Relaxed structures: monolayer PtS2 on ZrSiSe

The learned potential PET-MAD placed the sheet on the contact. DFT then relaxed the sheet and the contact's outer planes.

The sheet on a slab of the contact (Pt6S12Se20Si20Zr20), relaxed in r2SCAN+rVV10:
78
Lattice="3.5233 0 0 0 18.3075 0 0 0 35.145" pbc="T T F"
Se 1.762 1.831 7.094
Se 1.762 5.492 7.094
Se 1.762 9.154 7.094
Se 1.762 12.815 7.094
Se 1.762 16.477 7.094
Zr 0 0 8.227
Zr 0 3.662 8.227
Zr 0 7.323 8.227
Zr 0 10.985 8.227
Zr 0 14.646 8.227
Si 1.762 0 10.375
Si 0 1.831 10.375
Si 1.762 3.662 10.375
Si 0 5.492 10.375
Si 1.762 7.323 10.375
Si 0 9.154 10.375
Si 1.762 10.985 10.375
Si 0 12.815 10.375
Si 1.762 14.646 10.375
Si 0 16.477 10.375
Zr 1.762 1.831 12.538
Zr 1.762 5.492 12.538
Zr 1.762 9.154 12.538
Zr 1.762 12.815 12.538
Zr 1.762 16.477 12.538
Se 0 0 13.569
Se 0 3.662 13.569
Se 0 7.323 13.569
Se 0 10.985 13.569
Se 0 14.646 13.569
Se 1.762 1.831 15.713
Se 1.762 5.492 15.713
Se 1.762 9.154 15.713
Se 1.762 12.815 15.713
Se 1.762 16.477 15.713
Zr 0 0 16.744
Zr 0 3.662 16.744
Zr 0 7.323 16.744
Zr 0 10.985 16.744
Zr 0 14.646 16.744
Si 1.761 -0.001 18.917
Si 0 1.83 18.898
Si 1.762 3.661 18.918
Si 0 5.492 18.898
Si 1.761 7.324 18.918
Si 3.522 9.155 18.898
Si 1.762 10.986 18.917
Si 0.001 12.815 18.897
Si 1.761 14.646 18.916
Si 3.522 16.476 18.896
Zr 1.763 1.829 21.053
Zr 1.762 5.493 21.054
Zr 1.759 9.157 21.054
Zr 1.766 12.816 21.053
Zr 1.757 16.474 21.052
Se 0.013 3.658 22.183
Se 3.511 7.33 22.18
Se 0.008 10.992 22.182
Se 0 14.645 22.178
Se 3.513 18.298 22.178
S 0.822 13.007 25.306
S 2.568 16.131 25.334
S 2.564 9.902 25.427
S 0.818 0.89 25.487
S 2.566 3.885 25.607
S 0.821 6.868 25.579
Pt 0.812 15.062 26.548
Pt 2.577 12.002 26.576
Pt 0.809 8.948 26.727
Pt 2.575 18.116 26.673
Pt 0.81 2.854 26.827
Pt 2.576 5.9 26.854
S 2.572 14.045 27.785
S 0.817 11.038 27.865
S 0.814 17.047 27.866
S 2.57 1.783 28.029
S 2.569 7.985 28.026
S 0.817 4.882 28.11

The sheet on a slab of the contact (Pt15S30Se48Si48Zr48), relaxed in r2SCAN+rVV10:
189
Lattice="-10.5698 0 0 5.2849 -15.2563 0 0 0 34.6936" pbc="T T F"
Se -5.285 -12.713 7.055
Se 0 -12.713 7.055
Se -2.643 -10.171 7.055
Se 2.642 -10.171 7.055
Se -5.285 -7.628 7.055
Se 0 -7.628 7.055
Se -7.927 -5.085 7.055
Se -2.643 -5.085 7.055
Se -5.285 -2.543 7.055
Se 0 -2.543 7.055
Se -7.927 0 7.055
Se -2.642 0 7.055
Zr -2.643 -12.713 8.154
Zr 2.642 -12.713 8.154
Zr -5.285 -10.171 8.154
Zr 0 -10.171 8.154
Zr -2.642 -7.628 8.154
Zr 2.643 -7.628 8.154
Zr -5.285 -5.085 8.154
Zr 0 -5.085 8.154
Zr -7.927 -2.543 8.154
Zr -2.643 -2.543 8.154
Zr -5.285 0 8.154
Zr 0 0 8.154
Si -3.964 -13.985 10.286
Si -1.321 -13.985 10.286
Si 1.321 -13.985 10.286
Si 3.964 -13.985 10.286
Si -3.964 -11.442 10.286
Si -1.321 -11.442 10.286
Si 1.321 -11.442 10.286
Si 3.964 -11.442 10.286
Si -6.606 -8.9 10.286
Si -3.964 -8.9 10.286
Si -1.321 -8.9 10.286
Si 1.321 -8.9 10.286
Si -6.606 -6.357 10.286
Si -3.964 -6.357 10.286
Si -1.321 -6.357 10.286
Si 1.321 -6.357 10.286
Si -6.606 -3.814 10.286
Si -3.964 -3.814 10.286
Si -1.321 -3.814 10.286
Si 1.321 -3.814 10.286
Si -9.249 -1.271 10.286
Si -6.606 -1.271 10.286
Si -3.964 -1.271 10.286
Si -1.321 -1.271 10.286
Zr -5.285 -12.713 12.435
Zr 0 -12.713 12.435
Zr -2.643 -10.171 12.435
Zr 2.642 -10.171 12.435
Zr -5.285 -7.628 12.435
Zr 0 -7.628 12.435
Zr -7.927 -5.085 12.435
Zr -2.643 -5.085 12.435
Zr -5.285 -2.543 12.435
Zr 0 -2.543 12.435
Zr -7.927 0 12.435
Zr -2.642 0 12.435
Se -2.643 -12.713 13.427
Se 2.642 -12.713 13.427
Se -5.285 -10.171 13.427
Se 0 -10.171 13.427
Se -2.642 -7.628 13.427
Se 2.643 -7.628 13.427
Se -5.285 -5.085 13.427
Se 0 -5.085 13.427
Se -7.927 -2.543 13.427
Se -2.643 -2.543 13.427
Se -5.285 0 13.427
Se 0 0 13.427
Se -5.285 -12.713 15.483
Se 0 -12.713 15.483
Se -2.643 -10.171 15.483
Se 2.642 -10.171 15.483
Se -5.285 -7.628 15.483
Se 0 -7.628 15.483
Se -7.927 -5.085 15.483
Se -2.643 -5.085 15.483
Se -5.285 -2.543 15.483
Se 0 -2.543 15.483
Se -7.927 0 15.483
Se -2.642 0 15.483
Zr -2.643 -12.713 16.475
Zr 2.642 -12.713 16.475
Zr -5.285 -10.171 16.475
Zr 0 -10.171 16.475
Zr -2.642 -7.628 16.475
Zr 2.643 -7.628 16.475
Zr -5.285 -5.085 16.475
Zr 0 -5.085 16.475
Zr -7.927 -2.543 16.475
Zr -2.643 -2.543 16.475
Zr -5.285 0 16.475
Zr 0 0 16.475
Si -3.966 -13.985 18.623
Si -1.319 -13.985 18.624
Si 1.322 -13.984 18.625
Si 3.963 -13.984 18.625
Si -3.963 -11.443 18.627
Si -1.322 -11.443 18.627
Si 1.322 -11.441 18.627
Si 3.963 -11.441 18.627
Si -6.605 -8.899 18.626
Si -3.962 -8.9 18.627
Si -1.323 -8.9 18.626
Si 1.32 -8.899 18.626
Si -6.603 -6.357 18.622
Si -3.963 -6.358 18.625
Si -1.322 -6.358 18.625
Si 1.319 -6.357 18.622
Si -6.604 -3.814 18.62
Si -3.961 -3.814 18.622
Si -1.324 -3.814 18.622
Si 1.319 -3.814 18.62
Si -9.25 -1.271 18.62
Si -6.605 -1.271 18.62
Si -3.962 -1.271 18.623
Si -1.324 -1.271 18.623
Zr -7.927 -5.085 20.744
Zr -7.927 -0.003 20.747
Zr -5.286 -12.714 20.758
Zr 0.001 -12.714 20.758
Zr -2.643 -10.171 20.76
Zr 2.642 -10.169 20.759
Zr -5.282 -7.627 20.757
Zr -0.003 -7.627 20.756
Zr -2.643 -5.085 20.759
Zr -5.28 -2.543 20.751
Zr -0.005 -2.543 20.75
Zr -2.643 0 20.76
Se -2.642 -12.732 21.848
Se -7.927 -7.61 21.836
Se -5.272 -5.082 21.839
Se -0.013 -5.081 21.837
Se -7.927 -2.547 21.814
Se -5.275 -0.006 21.842
Se -0.01 -0.007 21.841
Se 2.642 -12.704 21.859
Se -5.283 -10.17 21.858
Se -0.002 -10.168 21.858
Se -2.643 -7.634 21.863
Se -2.643 -2.542 21.852
S 2.61 -14.604 25.138
S -2.675 -5.444 25.125
S -4.461 -2.396 25.141
S -0.888 -2.396 25.144
S -4.417 -14.589 25.183
S -0.934 -14.59 25.18
S -6.201 -11.55 25.165
S 0.85 -11.551 25.165
S -2.676 -11.532 25.173
S -4.45 -8.493 25.154
S -0.9 -8.494 25.156
S 2.608 -8.5 25.194
S -6.229 -5.446 25.186
S 0.877 -5.445 25.189
S -7.962 -2.381 25.214
Pt -4.435 -12.557 26.419
Pt -0.917 -12.557 26.418
Pt 2.609 -12.571 26.403
Pt -6.197 -9.516 26.42
Pt -2.676 -9.502 26.403
Pt 0.845 -9.516 26.421
Pt -4.437 -6.458 26.392
Pt -0.914 -6.458 26.395
Pt -6.2 -3.408 26.43
Pt -2.676 -3.41 26.37
Pt 0.849 -3.408 26.433
Pt -4.44 -0.36 26.392
Pt -0.911 -0.36 26.394
Pt -7.961 -0.35 26.45
Pt -7.961 -6.466 26.451
S -2.676 -7.462 27.639
S -4.418 -4.426 27.64
S -0.935 -4.426 27.643
S -2.676 -1.382 27.625
S -2.675 -13.56 27.679
S 0.848 -13.59 27.65
S 4.37 -13.589 27.652
S -4.428 -10.519 27.661
S -0.924 -10.521 27.661
S 2.61 -10.545 27.664
S -6.176 -7.484 27.672
S 0.825 -7.484 27.673
S -7.959 -4.426 27.692
S -9.739 -1.371 27.676
S -6.181 -1.372 27.674
